Relaxed structures from a DFT study of an adlayer of CH3O on Rh(111)

They can include metastable forms and reference structures, such as a clean host or a free molecule. Learned potentials proposed many of the starting structures, and made any amorphous part.

A slab (CH3ORh64), relaxed in rev-vdW-DF2 with the first 32 atoms held:
69
Lattice="10.7803 0 0 -5.3901 9.336 0 0 0 25" pbc="T T F"
Rh 0 1.556 6
Rh 2.695 1.556 6
Rh 5.39 1.556 6
Rh 8.085 1.556 6
Rh -1.347 3.89 6
Rh 1.347 3.89 6
Rh 4.043 3.89 6
Rh 6.738 3.89 6
Rh -2.695 6.224 6
Rh 0 6.224 6
Rh 2.695 6.224 6
Rh 5.39 6.224 6
Rh -4.043 8.558 6
Rh -1.348 8.558 6
Rh 1.348 8.558 6
Rh 4.043 8.558 6
Rh 1.347 0.778 8.2
Rh 4.043 0.778 8.2
Rh 6.738 0.778 8.2
Rh 9.433 0.778 8.2
Rh 0 3.112 8.2
Rh 2.695 3.112 8.2
Rh 5.39 3.112 8.2
Rh 8.085 3.112 8.2
Rh -1.347 5.446 8.2
Rh 1.347 5.446 8.2
Rh 4.043 5.446 8.2
Rh 6.738 5.446 8.2
Rh -2.695 7.78 8.2
Rh 0 7.78 8.2
Rh 2.695 7.78 8.2
Rh 5.39 7.78 8.2
Rh 5.385 0.002 10.357
Rh 10.776 0.004 10.363
Rh 1.342 2.335 10.363
Rh 4.039 2.338 10.363
Rh 6.731 2.336 10.365
Rh 9.428 2.337 10.361
Rh -0.004 4.695 10.403
Rh 2.69 4.672 10.365
Rh 5.386 4.671 10.366
Rh 8.08 4.672 10.365
Rh -1.352 7.005 10.357
Rh 1.342 7.005 10.355
Rh 4.037 7.005 10.365
Rh 6.733 7.003 10.363
Rh -2.677 9.325 10.401
Rh 2.669 9.326 10.403
Rh -0.006 1.56 12.531
Rh 2.682 1.568 12.534
Rh 5.381 1.598 12.528
Rh 8.083 1.565 12.531
Rh -1.356 3.887 12.531
Rh 1.345 3.886 12.534
Rh 4.033 3.893 12.533
Rh 6.735 3.892 12.533
Rh -2.736 6.211 12.528
Rh 2.723 6.208 12.528
Rh 5.383 6.231 12.533
Rh -4.06 8.563 12.534
Rh 4.044 8.562 12.534
Rh -0.005 6.191 12.567
Rh -1.391 8.583 12.57
Rh 1.374 8.579 12.567
O -0.013 7.788 13.986
C -0.017 7.792 15.421
H -0.92 7.273 15.776
H 0.883 7.271 15.777
H -0.017 8.834 15.773

A slab (CH3ORh64), relaxed in rev-vdW-DF2 with the first 32 atoms held:
69
Lattice="10.7803 0 0 -5.3901 9.336 0 0 0 25" pbc="T T F"
Rh 0 1.556 6
Rh 2.695 1.556 6
Rh 5.39 1.556 6
Rh 8.085 1.556 6
Rh -1.347 3.89 6
Rh 1.347 3.89 6
Rh 4.043 3.89 6
Rh 6.738 3.89 6
Rh -2.695 6.224 6
Rh 0 6.224 6
Rh 2.695 6.224 6
Rh 5.39 6.224 6
Rh -4.043 8.558 6
Rh -1.348 8.558 6
Rh 1.348 8.558 6
Rh 4.043 8.558 6
Rh 1.347 0.778 8.2
Rh 4.043 0.778 8.2
Rh 6.738 0.778 8.2
Rh 9.433 0.778 8.2
Rh 0 3.112 8.2
Rh 2.695 3.112 8.2
Rh 5.39 3.112 8.2
Rh 8.085 3.112 8.2
Rh -1.347 5.446 8.2
Rh 1.347 5.446 8.2
Rh 4.043 5.446 8.2
Rh 6.738 5.446 8.2
Rh -2.695 7.78 8.2
Rh 0 7.78 8.2
Rh 2.695 7.78 8.2
Rh 5.39 7.78 8.2
Rh 2.697 0 10.373
Rh 5.385 0.003 10.352
Rh 8.079 0.003 10.364
Rh 10.776 0.004 10.363
Rh 1.348 2.334 10.355
Rh 4.044 2.333 10.373
Rh 6.713 2.326 10.403
Rh 9.419 2.342 10.359
Rh -0.014 4.676 10.359
Rh 2.689 4.67 10.363
Rh 5.383 4.669 10.368
Rh 8.073 4.675 10.367
Rh -1.353 7.027 10.403
Rh 1.342 7.006 10.364
Rh 4.039 7.004 10.364
Rh 6.733 7.008 10.368
Rh -0.019 1.566 12.526
Rh 2.633 1.592 12.512
Rh 8.093 1.562 12.53
Rh -1.359 3.897 12.529
Rh 1.329 3.901 12.526
Rh 4.029 3.909 12.532
Rh 6.722 3.892 12.536
Rh -2.704 6.236 12.536
Rh -0.002 6.214 12.53
Rh 2.693 6.219 12.529
Rh 5.387 6.226 12.532
Rh 1.388 8.534 12.516
Rh -4.066 8.561 12.532
Rh 4.046 8.562 12.529
Rh 5.386 1.54 12.595
Rh -1.335 8.57 12.595
O 4.806 0.338 14.211
H 3.079 1.33 14.915
C 3.99 0.809 15.283
H 4.579 1.514 15.89
H -1.71 9.283 15.894

A slab (CH3ORh64), relaxed in rev-vdW-DF2 with the first 32 atoms held:
69
Lattice="10.7803 0 0 -5.3901 9.336 0 0 0 25" pbc="T T F"
Rh 0 1.556 6
Rh 2.695 1.556 6
Rh 5.39 1.556 6
Rh 8.085 1.556 6
Rh -1.347 3.89 6
Rh 1.347 3.89 6
Rh 4.043 3.89 6
Rh 6.738 3.89 6
Rh -2.695 6.224 6
Rh 0 6.224 6
Rh 2.695 6.224 6
Rh 5.39 6.224 6
Rh -4.043 8.558 6
Rh -1.348 8.558 6
Rh 1.348 8.558 6
Rh 4.043 8.558 6
Rh 1.347 0.778 8.2
Rh 4.043 0.778 8.2
Rh 6.738 0.778 8.2
Rh 9.433 0.778 8.2
Rh 0 3.112 8.2
Rh 2.695 3.112 8.2
Rh 5.39 3.112 8.2
Rh 8.085 3.112 8.2
Rh -1.347 5.446 8.2
Rh 1.347 5.446 8.2
Rh 4.043 5.446 8.2
Rh 6.738 5.446 8.2
Rh -2.695 7.78 8.2
Rh 0 7.78 8.2
Rh 2.695 7.78 8.2
Rh 5.39 7.78 8.2
Rh 5.385 0.003 10.338
Rh 10.774 0.001 10.368
Rh 1.35 2.333 10.355
Rh 4.05 2.332 10.382
Rh 6.724 2.332 10.383
Rh 9.423 2.335 10.357
Rh -0.006 4.676 10.357
Rh 2.691 4.673 10.368
Rh 5.385 4.671 10.366
Rh 8.076 4.674 10.364
Rh -1.353 7.015 10.383
Rh 1.345 7.016 10.379
Rh 4.038 7.005 10.364
Rh 6.732 7.005 10.366
Rh -2.69 9.331 10.382
Rh 2.682 9.331 10.379
Rh -0.008 1.563 12.527
Rh 2.655 1.579 12.525
Rh 8.11 1.575 12.522
Rh -1.354 3.894 12.525
Rh 1.338 3.893 12.527
Rh 4.033 3.905 12.534
Rh 6.729 3.903 12.533
Rh -2.71 6.225 12.533
Rh -0.004 6.193 12.522
Rh 2.694 6.224 12.535
Rh 5.383 6.228 12.534
Rh -4.06 8.559 12.534
Rh 4.042 8.559 12.535
Rh 5.381 1.571 12.573
Rh -1.365 8.558 12.573
Rh 1.35 8.557 12.575
O 5.391 -0.001 14.041
C 0.015 9.327 15.474
H 4.493 0.485 15.839
H 6.295 0.534 15.824
H 0.047 8.285 15.823

A slab (CH3ORh64), relaxed in rev-vdW-DF2 with the first 32 atoms held:
69
Lattice="10.7803 0 0 -5.3901 9.336 0 0 0 25" pbc="T T F"
Rh 0 1.556 6
Rh 2.695 1.556 6
Rh 5.39 1.556 6
Rh 8.085 1.556 6
Rh -1.347 3.89 6
Rh 1.347 3.89 6
Rh 4.043 3.89 6
Rh 6.738 3.89 6
Rh -2.695 6.224 6
Rh 0 6.224 6
Rh 2.695 6.224 6
Rh 5.39 6.224 6
Rh -4.043 8.558 6
Rh -1.348 8.558 6
Rh 1.348 8.558 6
Rh 4.043 8.558 6
Rh 1.347 0.778 8.2
Rh 4.043 0.778 8.2
Rh 6.738 0.778 8.2
Rh 9.433 0.778 8.2
Rh 0 3.112 8.2
Rh 2.695 3.112 8.2
Rh 5.39 3.112 8.2
Rh 8.085 3.112 8.2
Rh -1.347 5.446 8.2
Rh 1.347 5.446 8.2
Rh 4.043 5.446 8.2
Rh 6.738 5.446 8.2
Rh -2.695 7.78 8.2
Rh 0 7.78 8.2
Rh 2.695 7.78 8.2
Rh 5.39 7.78 8.2
Rh 2.692 0.002 10.364
Rh 5.386 0.006 10.368
Rh 8.08 0.025 10.402
Rh 10.775 0.004 10.364
Rh 1.341 2.337 10.364
Rh 4.038 2.338 10.363
Rh 6.74 2.334 10.373
Rh 9.428 2.337 10.352
Rh -2.694 4.666 10.373
Rh -0.025 4.66 10.402
Rh 2.681 4.676 10.359
Rh 5.391 4.668 10.355
Rh -1.355 7.003 10.368
Rh 1.336 7.009 10.367
Rh 4.029 7.01 10.359
Rh 6.732 7.003 10.363
Rh 0.041 1.533 12.516
Rh 2.699 1.56 12.529
Rh 5.367 1.559 12.532
Rh 1.355 3.896 12.53
Rh 4.024 3.9 12.526
Rh 6.675 3.926 12.513
Rh -2.709 6.243 12.532
Rh -0.015 6.226 12.536
Rh 2.683 6.231 12.529
Rh 5.372 6.235 12.526
Rh 4.041 8.548 12.53
Rh -4.044 8.553 12.529
Rh -1.351 8.56 12.532
Rh 1.338 8.57 12.536
Rh 8.098 1.567 12.595
Rh -1.351 3.873 12.595
O 8.849 2.669 14.211
H 7.121 3.671 14.899
C 8.025 3.144 15.276
H 7.705 2.283 15.883
H -2.168 3.844 15.89

A slab (CH3ORh64), relaxed in rev-vdW-DF2 with the first 32 atoms held:
69
Lattice="10.7803 0 0 -5.3901 9.336 0 0 0 25" pbc="T T F"
Rh 0 1.556 6
Rh 2.695 1.556 6
Rh 5.39 1.556 6
Rh 8.085 1.556 6
Rh -1.347 3.89 6
Rh 1.347 3.89 6
Rh 4.043 3.89 6
Rh 6.738 3.89 6
Rh -2.695 6.224 6
Rh 0 6.224 6
Rh 2.695 6.224 6
Rh 5.39 6.224 6
Rh -4.043 8.558 6
Rh -1.348 8.558 6
Rh 1.348 8.558 6
Rh 4.043 8.558 6
Rh 1.347 0.778 8.2
Rh 4.043 0.778 8.2
Rh 6.738 0.778 8.2
Rh 9.433 0.778 8.2
Rh 0 3.112 8.2
Rh 2.695 3.112 8.2
Rh 5.39 3.112 8.2
Rh 8.085 3.112 8.2
Rh -1.347 5.446 8.2
Rh 1.347 5.446 8.2
Rh 4.043 5.446 8.2
Rh 6.738 5.446 8.2
Rh -2.695 7.78 8.2
Rh 0 7.78 8.2
Rh 2.695 7.78 8.2
Rh 5.39 7.78 8.2
Rh 4.037 2.337 10.338
Rh 2.69 0.013 10.383
Rh 5.388 0.014 10.379
Rh 8.081 0.003 10.364
Rh 10.775 0.003 10.366
Rh 1.353 2.329 10.382
Rh 6.724 2.329 10.379
Rh 9.427 2.335 10.368
Rh 0.003 4.666 10.355
Rh 2.702 4.666 10.382
Rh 5.376 4.666 10.383
Rh 8.076 4.669 10.357
Rh -1.353 7.01 10.357
Rh 1.343 7.006 10.368
Rh 4.037 7.005 10.366
Rh 6.728 7.008 10.364
Rh -0.017 1.557 12.534
Rh 8.085 1.557 12.535
Rh -1.355 3.897 12.527
Rh 1.307 3.913 12.524
Rh 6.762 3.909 12.522
Rh -2.702 6.228 12.525
Rh -0.01 6.227 12.527
Rh 2.686 6.239 12.534
Rh 5.382 6.237 12.533
Rh -1.351 8.528 12.522
Rh -4.057 8.559 12.533
Rh 1.347 8.558 12.535
Rh 4.035 8.562 12.534
Rh 2.677 1.556 12.573
Rh 5.392 1.555 12.575
Rh 4.034 3.905 12.572
O 4.043 2.334 14.039
C 4.059 2.326 15.473
H 4.065 1.283 15.822
H 3.159 2.842 15.84
H 4.963 2.847 15.822

A slab (C3H9O3Rh64), relaxed in rev-vdW-DF2 with the first 32 atoms held:
79
Lattice="10.7803 0 0 -5.3901 9.336 0 0 0 25" pbc="T T F"
Rh 0 1.556 6
Rh 2.695 1.556 6
Rh 5.39 1.556 6
Rh 8.085 1.556 6
Rh -1.347 3.89 6
Rh 1.347 3.89 6
Rh 4.043 3.89 6
Rh 6.738 3.89 6
Rh -2.695 6.224 6
Rh 0 6.224 6
Rh 2.695 6.224 6
Rh 5.39 6.224 6
Rh -4.043 8.558 6
Rh -1.348 8.558 6
Rh 1.348 8.558 6
Rh 4.043 8.558 6
Rh 1.347 0.778 8.2
Rh 4.043 0.778 8.2
Rh 6.738 0.778 8.2
Rh 9.433 0.778 8.2
Rh 0 3.112 8.2
Rh 2.695 3.112 8.2
Rh 5.39 3.112 8.2
Rh 8.085 3.112 8.2
Rh -1.347 5.446 8.2
Rh 1.347 5.446 8.2
Rh 4.043 5.446 8.2
Rh 6.738 5.446 8.2
Rh -2.695 7.78 8.2
Rh 0 7.78 8.2
Rh 2.695 7.78 8.2
Rh 5.39 7.78 8.2
Rh 4.04 2.337 10.35
Rh 6.734 7.003 10.35
Rh 2.672 0.014 10.435
Rh 5.388 0.005 10.361
Rh 8.107 0.014 10.433
Rh 10.777 0.004 10.357
Rh 1.343 2.335 10.357
Rh 6.732 2.336 10.356
Rh 9.429 2.336 10.352
Rh -0.001 4.643 10.433
Rh 2.694 4.673 10.355
Rh 8.081 4.672 10.356
Rh -1.353 7.001 10.361
Rh 1.345 7.004 10.354
Rh 4.038 7 10.355
Rh 5.39 4.668 10.462
Rh 5.386 1.525 12.521
Rh -0.006 1.559 12.517
Rh -2.67 6.243 12.521
Rh -0.006 6.242 12.535
Rh 2.657 6.246 12.52
Rh -1.337 8.552 12.536
Rh 1.329 8.554 12.535
Rh 2.696 1.525 12.568
Rh 8.079 1.527 12.568
Rh -1.326 3.91 12.568
Rh 1.314 3.913 12.571
Rh 4.061 3.906 12.57
Rh 6.707 3.907 12.577
Rh 5.386 6.201 12.57
Rh -4.015 8.573 12.568
Rh 4.006 8.575 12.571
O 2.689 3.123 14.002
O 8.069 3.121 14.005
O 5.381 7.78 14.002
C 2.701 3.138 15.427
C 8.057 3.126 15.431
C 5.382 7.764 15.427
H 1.808 2.611 15.8
H 3.609 2.629 15.786
H 7.159 2.596 15.786
H 8.961 2.616 15.8
H 2.69 4.182 15.779
H 8.045 4.168 15.787
H 4.478 7.245 15.784
H 6.283 7.238 15.782
H 5.387 8.801 15.799

A slab (C3H9O3Rh64), relaxed in rev-vdW-DF2 with the first 32 atoms held:
79
Lattice="10.7803 0 0 -5.3901 9.336 0 0 0 25" pbc="T T F"
Rh 0 1.556 6
Rh 2.695 1.556 6
Rh 5.39 1.556 6
Rh 8.085 1.556 6
Rh -1.347 3.89 6
Rh 1.347 3.89 6
Rh 4.043 3.89 6
Rh 6.738 3.89 6
Rh -2.695 6.224 6
Rh 0 6.224 6
Rh 2.695 6.224 6
Rh 5.39 6.224 6
Rh -4.043 8.558 6
Rh -1.348 8.558 6
Rh 1.348 8.558 6
Rh 4.043 8.558 6
Rh 1.347 0.778 8.2
Rh 4.043 0.778 8.2
Rh 6.738 0.778 8.2
Rh 9.433 0.778 8.2
Rh 0 3.112 8.2
Rh 2.695 3.112 8.2
Rh 5.39 3.112 8.2
Rh 8.085 3.112 8.2
Rh -1.347 5.446 8.2
Rh 1.347 5.446 8.2
Rh 4.043 5.446 8.2
Rh 6.738 5.446 8.2
Rh -2.695 7.78 8.2
Rh 0 7.78 8.2
Rh 2.695 7.78 8.2
Rh 5.39 7.78 8.2
Rh 6.735 7.003 10.346
Rh 0.004 0 10.371
Rh 2.672 0.014 10.437
Rh 5.379 0.01 10.356
Rh 8.089 0.026 10.391
Rh 1.342 2.334 10.36
Rh 4.033 2.34 10.356
Rh 6.723 2.344 10.351
Rh 9.429 2.336 10.351
Rh 0.001 4.642 10.431
Rh 2.694 4.674 10.357
Rh 8.08 4.672 10.352
Rh -1.353 7.003 10.358
Rh 1.346 7.006 10.354
Rh 4.046 6.996 10.371
Rh 5.386 4.668 10.461
Rh -0.011 1.536 12.523
Rh 5.378 1.528 12.518
Rh -2.653 6.234 12.505
Rh 0.006 6.239 12.531
Rh 2.673 6.26 12.526
Rh -1.33 8.553 12.532
Rh 1.329 8.559 12.527
Rh 3.992 8.579 12.509
Rh 2.679 1.515 12.573
Rh 8.071 1.526 12.558
Rh -1.323 3.901 12.564
Rh 1.315 3.91 12.571
Rh 4.058 3.922 12.575
Rh 6.707 3.9 12.57
Rh 5.405 6.242 12.596
Rh -4.04 8.531 12.601
O 2.684 3.122 14.001
O 8.067 3.123 14.001
O 6.147 7.333 14.237
H 4.42 8.344 14.908
C 5.322 7.816 15.29
C 2.673 3.147 15.427
C 8.041 3.149 15.427
H 1.768 2.635 15.789
H 3.57 2.629 15.802
H 7.149 2.608 15.781
H 8.95 2.661 15.812
H 2.672 4.194 15.77
H 8.005 4.196 15.768
H 4.992 6.962 15.906
H -4.874 8.519 15.907

A slab (C3H9O3Rh64), relaxed in rev-vdW-DF2 with the first 32 atoms held:
79
Lattice="10.7803 0 0 -5.3901 9.336 0 0 0 25" pbc="T T F"
Rh 0 1.556 6
Rh 2.695 1.556 6
Rh 5.39 1.556 6
Rh 8.085 1.556 6
Rh -1.347 3.89 6
Rh 1.347 3.89 6
Rh 4.043 3.89 6
Rh 6.738 3.89 6
Rh -2.695 6.224 6
Rh 0 6.224 6
Rh 2.695 6.224 6
Rh 5.39 6.224 6
Rh -4.043 8.558 6
Rh -1.348 8.558 6
Rh 1.348 8.558 6
Rh 4.043 8.558 6
Rh 1.347 0.778 8.2
Rh 4.043 0.778 8.2
Rh 6.738 0.778 8.2
Rh 9.433 0.778 8.2
Rh 0 3.112 8.2
Rh 2.695 3.112 8.2
Rh 5.39 3.112 8.2
Rh 8.085 3.112 8.2
Rh -1.347 5.446 8.2
Rh 1.347 5.446 8.2
Rh 4.043 5.446 8.2
Rh 6.738 5.446 8.2
Rh -2.695 7.78 8.2
Rh 0 7.78 8.2
Rh 2.695 7.78 8.2
Rh 5.39 7.78 8.2
Rh 6.734 2.336 10.346
Rh 9.43 2.334 10.349
Rh 1.343 7.004 10.35
Rh 4.039 7.002 10.349
Rh 2.693 0.003 10.354
Rh 8.082 0.029 10.393
Rh 1.344 2.335 10.354
Rh 4.037 2.332 10.357
Rh -2.698 4.694 10.395
Rh -0.026 4.658 10.399
Rh 2.693 4.697 10.398
Rh 5.41 4.659 10.398
Rh -1.35 7.005 10.35
Rh 6.733 7.007 10.352
Rh -0.002 9.312 10.432
Rh 5.388 9.311 10.433
Rh 0.03 1.556 12.529
Rh 2.688 1.597 12.526
Rh 5.349 1.557 12.529
Rh 8.078 1.56 12.545
Rh 1.349 3.887 12.533
Rh 4.033 3.884 12.535
Rh 0 6.199 12.521
Rh 5.381 6.203 12.524
Rh -1.309 3.9 12.567
Rh 6.692 3.906 12.565
Rh -2.699 6.225 12.55
Rh 2.693 6.188 12.56
Rh -4.077 8.579 12.572
Rh -1.325 8.577 12.571
Rh 1.312 8.573 12.567
Rh 4.067 8.57 12.569
O 8.073 3.119 14.004
O -2.706 7.803 14.008
O 2.682 7.784 14.002
C 8.066 3.088 15.429
C -2.714 7.809 15.433
C 2.678 7.784 15.427
H 7.164 2.559 15.775
H 8.969 2.565 15.783
H 8.061 4.12 15.813
H -3.618 7.291 15.791
H -1.814 7.29 15.799
H 1.775 7.265 15.787
H 3.576 7.26 15.79
H 2.679 8.825 15.788
H -2.715 8.851 15.791

A slab (C3H9O3Rh64), relaxed in rev-vdW-DF2 with the first 32 atoms held:
79
Lattice="10.7803 0 0 -5.3901 9.336 0 0 0 25" pbc="T T F"
Rh 0 1.556 6
Rh 2.695 1.556 6
Rh 5.39 1.556 6
Rh 8.085 1.556 6
Rh -1.347 3.89 6
Rh 1.347 3.89 6
Rh 4.043 3.89 6
Rh 6.738 3.89 6
Rh -2.695 6.224 6
Rh 0 6.224 6
Rh 2.695 6.224 6
Rh 5.39 6.224 6
Rh -4.043 8.558 6
Rh -1.348 8.558 6
Rh 1.348 8.558 6
Rh 4.043 8.558 6
Rh 1.347 0.778 8.2
Rh 4.043 0.778 8.2
Rh 6.738 0.778 8.2
Rh 9.433 0.778 8.2
Rh 0 3.112 8.2
Rh 2.695 3.112 8.2
Rh 5.39 3.112 8.2
Rh 8.085 3.112 8.2
Rh -1.347 5.446 8.2
Rh 1.347 5.446 8.2
Rh 4.043 5.446 8.2
Rh 6.738 5.446 8.2
Rh -2.695 7.78 8.2
Rh 0 7.78 8.2
Rh 2.695 7.78 8.2
Rh 5.39 7.78 8.2
Rh 9.429 2.335 10.349
Rh 1.345 7.005 10.349
Rh 6.736 7.003 10.347
Rh 0.005 -0.001 10.37
Rh 5.378 0.009 10.351
Rh 8.065 0.011 10.427
Rh 1.341 2.333 10.364
Rh 4.033 2.339 10.359
Rh 6.724 2.34 10.351
Rh -0.021 4.68 10.432
Rh 2.693 4.675 10.364
Rh 5.408 4.68 10.434
Rh 8.081 4.671 10.354
Rh -1.353 7.004 10.354
Rh 4.046 6.998 10.37
Rh -2.697 9.314 10.434
Rh 0.023 1.552 12.526
Rh 2.678 1.569 12.538
Rh 5.346 1.581 12.519
Rh 1.358 3.884 12.537
Rh 4.023 3.898 12.538
Rh -2.683 6.217 12.501
Rh 2.71 6.205 12.526
Rh 4.003 8.581 12.514
Rh 8.075 1.533 12.56
Rh -1.315 3.896 12.563
Rh 6.703 3.901 12.567
Rh 0.011 6.193 12.563
Rh 5.404 6.242 12.596
Rh -4.051 8.537 12.597
Rh -1.374 8.583 12.566
Rh 1.363 8.579 12.56
O 8.078 3.11 13.997
O -0.003 7.787 13.997
O 6.151 7.341 14.245
H 4.418 8.34 14.916
C 5.323 7.817 15.299
C 8.074 3.107 15.424
C -0.004 7.792 15.424
H 7.176 2.579 15.78
H 8.98 2.596 15.785
H 8.062 4.147 15.785
H -0.915 7.288 15.784
H 0.888 7.258 15.787
H 0.009 8.834 15.78
H 4.997 6.961 15.913
H -4.88 8.527 15.915

A slab (C4H12O4Rh64), relaxed in rev-vdW-DF2 with the first 32 atoms held:
84
Lattice="10.7803 0 0 -5.3901 9.336 0 0 0 25" pbc="T T F"
Rh 0 1.556 6
Rh 2.695 1.556 6
Rh 5.39 1.556 6
Rh 8.085 1.556 6
Rh -1.347 3.89 6
Rh 1.347 3.89 6
Rh 4.043 3.89 6
Rh 6.738 3.89 6
Rh -2.695 6.224 6
Rh 0 6.224 6
Rh 2.695 6.224 6
Rh 5.39 6.224 6
Rh -4.043 8.558 6
Rh -1.348 8.558 6
Rh 1.348 8.558 6
Rh 4.043 8.558 6
Rh 1.347 0.778 8.2
Rh 4.043 0.778 8.2
Rh 6.738 0.778 8.2
Rh 9.433 0.778 8.2
Rh 0 3.112 8.2
Rh 2.695 3.112 8.2
Rh 5.39 3.112 8.2
Rh 8.085 3.112 8.2
Rh -1.347 5.446 8.2
Rh 1.347 5.446 8.2
Rh 4.043 5.446 8.2
Rh 6.738 5.446 8.2
Rh -2.695 7.78 8.2
Rh 0 7.78 8.2
Rh 2.695 7.78 8.2
Rh 5.39 7.78 8.2
Rh 4.04 2.336 10.348
Rh 9.43 2.336 10.348
Rh 1.345 7.004 10.348
Rh 6.735 7.003 10.348
Rh -0.002 0.005 10.356
Rh 5.389 0.005 10.356
Rh 1.343 2.333 10.356
Rh 6.733 2.333 10.356
Rh -2.697 4.673 10.356
Rh 2.694 4.673 10.356
Rh -1.352 7.001 10.356
Rh 4.038 7.001 10.356
Rh 2.696 -0.001 10.462
Rh 8.086 -0.001 10.462
Rh 0.001 4.667 10.461
Rh 5.391 4.667 10.462
Rh -0.004 1.558 12.515
Rh 5.386 1.558 12.515
Rh -2.699 6.227 12.515
Rh 2.691 6.227 12.515
Rh 2.693 1.531 12.572
Rh 8.083 1.531 12.572
Rh -1.327 3.905 12.571
Rh 1.319 3.907 12.575
Rh 4.063 3.905 12.572
Rh 6.709 3.907 12.576
Rh -0.002 6.199 12.571
Rh 5.388 6.199 12.572
Rh -4.022 8.573 12.571
Rh -1.376 8.575 12.575
Rh 1.368 8.573 12.572
Rh 4.014 8.575 12.575
O 2.686 3.117 14.012
O 8.077 3.117 14.012
O -0.009 7.785 14.012
O 5.382 7.786 14.012
C 2.682 3.12 15.434
C 8.078 3.12 15.434
C -0.01 7.787 15.434
C 5.38 7.79 15.434
H 1.78 2.6 15.795
H 3.582 2.6 15.8
H 7.176 2.6 15.798
H 8.979 2.6 15.797
H 2.681 4.161 15.795
H 8.078 4.161 15.795
H -0.912 7.266 15.796
H 0.89 7.267 15.799
H 4.478 7.27 15.797
H 6.281 7.27 15.799
H -0.011 8.828 15.796
H 5.38 8.831 15.794

A slab (C4H12O4Rh64), relaxed in rev-vdW-DF2 with the first 32 atoms held:
84
Lattice="10.7803 0 0 -5.3901 9.336 0 0 0 25" pbc="T T F"
Rh 0 1.556 6
Rh 2.695 1.556 6
Rh 5.39 1.556 6
Rh 8.085 1.556 6
Rh -1.347 3.89 6
Rh 1.347 3.89 6
Rh 4.043 3.89 6
Rh 6.738 3.89 6
Rh -2.695 6.224 6
Rh 0 6.224 6
Rh 2.695 6.224 6
Rh 5.39 6.224 6
Rh -4.043 8.558 6
Rh -1.348 8.558 6
Rh 1.348 8.558 6
Rh 4.043 8.558 6
Rh 1.347 0.778 8.2
Rh 4.043 0.778 8.2
Rh 6.738 0.778 8.2
Rh 9.433 0.778 8.2
Rh 0 3.112 8.2
Rh 2.695 3.112 8.2
Rh 5.39 3.112 8.2
Rh 8.085 3.112 8.2
Rh -1.347 5.446 8.2
Rh 1.347 5.446 8.2
Rh 4.043 5.446 8.2
Rh 6.738 5.446 8.2
Rh -2.695 7.78 8.2
Rh 0 7.78 8.2
Rh 2.695 7.78 8.2
Rh 5.39 7.78 8.2
Rh 9.43 2.335 10.347
Rh -4.044 7.003 10.344
Rh 1.345 7.004 10.347
Rh 0.007 0 10.37
Rh 5.378 0.009 10.351
Rh 8.066 0.011 10.426
Rh 1.341 2.332 10.359
Rh 4.033 2.339 10.354
Rh 6.724 2.34 10.351
Rh -2.698 4.672 10.352
Rh 2.693 4.674 10.359
Rh -1.352 7.002 10.352
Rh 4.046 6.996 10.37
Rh 2.694 0.002 10.462
Rh 0.003 4.666 10.458
Rh 5.388 4.667 10.462
Rh -0.008 1.536 12.522
Rh 5.379 1.562 12.513
Rh -2.681 6.215 12.498
Rh 2.708 6.241 12.522
Rh 4.007 8.578 12.512
Rh 2.678 1.523 12.575
Rh 8.076 1.53 12.56
Rh -1.322 3.896 12.567
Rh 1.32 3.905 12.576
Rh 4.062 3.921 12.576
Rh 6.71 3.899 12.569
Rh 0.007 6.199 12.566
Rh 5.411 6.241 12.6
Rh -4.047 8.531 12.6
Rh -1.37 8.577 12.569
Rh 1.366 8.579 12.561
O 2.682 3.118 14.01
O 8.077 3.115 14.007
O -0.011 7.781 14.007
O 6.152 7.339 14.252
H 4.42 8.343 14.92
C 5.323 7.816 15.303
C 2.656 3.125 15.433
C 8.064 3.123 15.43
C -0.042 7.769 15.43
H 1.75 2.604 15.782
H 3.552 2.609 15.813
H 7.167 2.591 15.787
H 8.97 2.618 15.803
H 2.648 4.168 15.79
H 8.043 4.166 15.786
H 0.843 7.231 15.806
H -0.96 7.263 15.768
H -0.032 8.807 15.801
H 4.993 6.961 15.917
H -4.879 8.522 15.925
